Relaxed structures: P4/mmm MnPt(001) on Fd-3m ZnGa2O4(100)

2 cells of MnPt(001) on 1 of ZnGa2O4(100), with [100] along [011]; the film is strained by +4.1% and +4.1% in the plane and −4.5% along its normal. The learned potential PET-MAD placed the film on the substrate, for up to three pairs of terminations. DFT then relaxed up to 6 Å on each side of the interface, with the rest of the substrate held and the rest of the film rigid, and the same atoms of each slab alone.

The strained slab of P4/mmm MnPt(001) alone (16 Mn and 16 Pt atoms), relaxed in r2SCAN+rVV10:
32
Lattice="5.8848 0 0 0 5.8848 0 0 0 25.6" pbc="T T F"
Mn 1.473 1.474 6.757
Mn 4.415 1.474 6.757
Mn 1.473 4.417 6.757
Mn 4.415 4.417 6.757
Pt 0.002 0.003 8.417
Pt 2.945 0.003 8.417
Pt 0.002 2.946 8.417
Pt 2.945 2.946 8.417
Mn 1.473 1.475 10.2
Mn 4.415 1.475 10.2
Mn 1.473 4.417 10.2
Mn 4.415 4.417 10.2
Pt 0.002 0.004 11.929
Pt 2.944 0.004 11.929
Pt 0.002 2.946 11.929
Pt 2.944 2.946 11.929
Mn 1.473 1.475 13.671
Mn 4.415 1.475 13.671
Mn 1.473 4.417 13.671
Mn 4.415 4.417 13.671
Pt 0.002 0.004 15.412
Pt 2.944 0.004 15.412
Pt 0.002 2.946 15.412
Pt 2.944 2.946 15.412
Mn 1.473 1.475 17.154
Mn 4.415 1.475 17.154
Mn 1.473 4.417 17.154
Mn 4.415 4.417 17.154
Pt 0.002 0.004 18.895
Pt 2.944 0.004 18.895
Pt 0.002 2.946 18.895
Pt 2.944 2.946 18.895
